Relaxed structures: I4/mcm Zr2Si(211) on P63/mmc WS2(0001)

2 cells of Zr2Si(211) on 11 of WS2(0001), with [1-1-1] along [1-100]; the film is strained by +4.7% and +1.8% in the plane and −1.4% along its normal. The learned potential PET-MAD placed the film on the substrate, for up to three pairs of terminations. DFT then relaxed up to 6 Å on each side of the interface, with the rest of the substrate held and the rest of the film rigid, and the same atoms of each slab alone.

The interface (88 S, 20 Si, 44 W and 40 Zr atoms), relaxed in r2SCAN+rVV10:
192
Lattice="0 5.4861 0 -17.4207 -2.7431 0 0 0 48" pbc="T T F"
S -15.836 -1.83 6.573
S -12.668 -1.83 6.573
S -14.252 0.913 6.573
S -11.085 0.913 6.573
S -7.917 0.913 6.573
S -4.75 0.913 6.573
S -1.583 0.913 6.573
S -9.501 3.656 6.573
S -6.334 3.656 6.573
S -3.166 3.656 6.573
S 0.001 3.656 6.573
W -14.254 -0.916 8.135
W -11.086 -0.916 8.135
W -7.919 -0.916 8.135
W -15.838 1.827 8.135
W -12.67 1.827 8.135
W -9.503 1.827 8.135
W -6.335 1.827 8.135
W -3.168 1.827 8.135
W -0.001 1.827 8.135
W -4.752 4.57 8.135
W -1.584 4.57 8.135
S -15.837 -1.829 9.697
S -12.669 -1.829 9.697
S -14.253 0.914 9.697
S -11.086 0.914 9.697
S -7.918 0.914 9.697
S -4.751 0.914 9.697
S -1.584 0.914 9.697
S -9.502 3.657 9.697
S -6.335 3.657 9.697
S -3.167 3.657 9.697
S 0 3.657 9.697
S -14.253 -0.914 12.75
S -11.086 -0.914 12.75
S -7.918 -0.914 12.75
S -15.837 1.829 12.75
S -12.67 1.829 12.75
S -9.502 1.829 12.75
S -6.335 1.829 12.75
S -3.167 1.829 12.75
S 0 1.829 12.75
S -4.751 4.572 12.75
S -1.584 4.572 12.75
W -15.837 -1.829 14.312
W -12.67 -1.829 14.312
W -14.253 0.914 14.312
W -11.086 0.914 14.312
W -7.918 0.914 14.312
W -4.751 0.914 14.312
W -1.584 0.914 14.312
W -9.502 3.657 14.312
W -6.335 3.657 14.312
W -3.167 3.657 14.312
W 0 3.657 14.312
S -14.253 -0.914 15.873
S -11.086 -0.914 15.873
S -7.918 -0.914 15.873
S -15.837 1.829 15.873
S -12.67 1.829 15.873
S -9.502 1.829 15.873
S -6.335 1.829 15.873
S -3.167 1.829 15.873
S 0 1.829 15.873
S -4.751 4.572 15.873
S -1.584 4.572 15.873
S -15.837 -1.829 18.959
S -12.67 -1.829 18.959
S -14.253 0.914 18.959
S -11.086 0.914 18.959
S -7.918 0.914 18.959
S -4.751 0.914 18.959
S -1.584 0.914 18.959
S -9.502 3.657 18.959
S -6.335 3.657 18.959
S -3.167 3.657 18.959
S 0 3.657 18.959
W -14.253 -0.914 20.521
W -11.086 -0.914 20.521
W -7.918 -0.914 20.521
W -15.837 1.829 20.521
W -12.67 1.829 20.521
W -9.502 1.829 20.521
W -6.335 1.829 20.521
W -3.167 1.829 20.521
W 0 1.829 20.521
W -4.751 4.572 20.521
W -1.584 4.572 20.521
S -15.837 -1.829 22.083
S -12.67 -1.829 22.083
S -14.253 0.914 22.083
S -11.086 0.914 22.083
S -7.918 0.914 22.083
S -4.751 0.914 22.083
S -1.584 0.914 22.083
S -9.502 3.657 22.083
S -6.335 3.657 22.083
S -3.167 3.657 22.083
S 0 3.657 22.083
S -11.103 -0.887 25.046
S -14.315 -0.904 25.096
S -7.899 -0.946 25.095
S -12.675 1.85 25.082
S -9.511 1.832 25.098
S -6.249 1.803 25.141
S -15.922 1.826 25.204
S -4.667 4.558 25.23
S -0.105 1.869 25.339
S -1.595 4.614 25.334
S -3.098 1.845 25.375
W -12.653 -1.794 26.624
W -7.896 0.891 26.628
W -9.565 3.7 26.636
W -15.84 -1.818 26.739
W -14.227 0.93 26.655
W -11.119 0.89 26.655
W -6.328 3.643 26.698
W -4.738 0.885 26.79
W -3.137 3.706 26.906
W -0.036 3.732 26.887
W -1.59 0.862 26.962
S -14.208 -0.882 28.152
S -7.961 -0.92 28.215
S -9.493 1.818 28.172
S -11.106 -0.908 28.334
S -6.39 1.801 28.268
S -12.644 1.883 28.3
S -15.69 1.872 28.366
S -4.824 4.549 28.382
S -17.312 -0.888 28.477
S -3.225 1.832 28.65
S -1.579 4.481 28.692
Si -14.325 -0.603 30.391
Zr -1.481 0.89 30.351
Zr -16.856 0.826 30.538
Zr -5.186 0.902 30.517
Si -5.81 3.61 30.489
Zr -10.349 2.224 30.558
Zr -8.194 -0.568 30.785
Zr -13.894 2.096 30.788
Zr -2.938 3.503 31.085
Zr -11.582 -0.625 31.167
Si -16.276 -1.948 31.434
Si -7.626 2.193 31.456
Si -0.92 4.879 32.638
Si -9.649 0.758 32.736
Zr -14.337 -0.527 33.029
Zr -5.611 3.61 33.042
Zr -3.414 0.807 33.142
Zr -12.104 2.155 33.224
Zr -0.435 2.154 33.313
Zr -9.172 3.518 33.405
Zr -6.904 0.723 33.709
Zr -15.619 2.079 33.7
Si -2.888 3.552 33.887
Si -11.622 -0.58 33.953
Si -13.615 -1.988 35.22
Si -4.905 2.126 35.22
Zr -9.633 0.821 35.465
Zr -0.923 4.936 35.465
Zr -16.083 -0.609 35.788
Zr -7.373 3.506 35.788
Zr -4.439 -0.606 35.93
Zr -13.15 0.765 35.93
Zr -2.178 2.083 36.25
Zr -10.888 3.454 36.25
Si -6.907 0.777 36.495
Si -15.618 2.149 36.495
Si -8.902 -0.614 37.764
Si -0.192 3.501 37.764
Zr -13.596 -1.946 38.049
Zr -4.886 2.169 38.049
Zr -11.367 0.789 38.39
Zr -2.656 4.903 38.39
Zr -17.144 -1.987 38.495
Zr -8.434 2.127 38.495
Zr -6.18 -0.693 38.77
Zr -14.89 0.679 38.77
Si -2.149 2.178 39.015
Si -10.859 3.55 39.015
Si -4.267 0.697 40.436
Si -12.978 2.069 40.436
Zr -8.859 -0.537 40.527
Zr -0.148 3.578 40.527
Zr -15.333 -1.965 40.854
Zr -12.423 -0.639 40.925
Zr -6.622 2.15 40.854
Zr -3.713 3.476 40.925
Zr -1.53 0.714 41.183
Zr -10.241 2.086 41.183
Si -6.159 -0.646 41.504
Si -14.869 0.725 41.504

The strained slab of I4/mcm Zr2Si(211) alone (20 Si and 40 Zr atoms), relaxed in r2SCAN+rVV10:
60
Lattice="0 5.4861 0 -17.4207 -2.7431 0 0 0 25.6" pbc="T T F"
Si -14.292 -0.514 7.152
Si -5.582 3.6 7.152
Zr -1.6 0.804 7.487
Zr -10.31 2.176 7.487
Zr -8.129 -0.588 7.705
Zr -16.839 0.784 7.705
Zr -5.174 0.763 7.805
Zr -13.884 2.134 7.805
Zr -11.623 -0.664 8.129
Zr -2.913 3.451 8.129
Si -16.237 -1.922 8.238
Si -7.527 2.192 8.238
Si -9.63 0.723 9.654
Si -0.92 4.838 9.654
Zr -14.323 -0.535 9.894
Zr -5.613 3.58 9.894
Zr -3.363 0.777 10.168
Zr -12.073 2.149 10.168
Zr -0.431 2.108 10.285
Zr -9.141 3.48 10.285
Zr -6.893 0.701 10.607
Zr -15.604 2.073 10.607
Si -11.595 -0.59 10.898
Si -2.884 3.524 10.898
Si -13.596 -1.995 12.162
Si -4.886 2.12 12.162
Zr -9.614 0.815 12.407
Zr -0.904 4.929 12.407
Zr -16.064 -0.615 12.73
Zr -7.354 3.499 12.73
Zr -4.42 -0.613 12.871
Zr -13.131 0.759 12.871
Zr -2.159 2.076 13.191
Zr -10.869 3.448 13.191
Si -6.889 0.771 13.437
Si -15.599 2.142 13.437
Si -8.883 -0.62 14.705
Si -0.173 3.494 14.705
Zr -13.578 -1.952 14.991
Zr -4.867 2.162 14.991
Zr -11.348 0.782 15.331
Zr -2.638 4.897 15.331
Zr -17.126 -1.993 15.437
Zr -8.415 2.121 15.437
Zr -6.161 -0.699 15.711
Zr -14.872 0.672 15.711
Si -2.13 2.172 15.956
Si -10.84 3.543 15.956
Si -4.248 0.691 17.377
Si -12.959 2.062 17.377
Zr -8.84 -0.543 17.468
Zr -0.13 3.571 17.468
Zr -15.314 -1.971 17.796
Zr -6.604 2.143 17.796
Zr -12.405 -0.645 17.866
Zr -3.694 3.47 17.866
Zr -1.511 0.708 18.125
Zr -10.222 2.079 18.125
Si -6.14 -0.653 18.446
Si -14.85 0.719 18.446
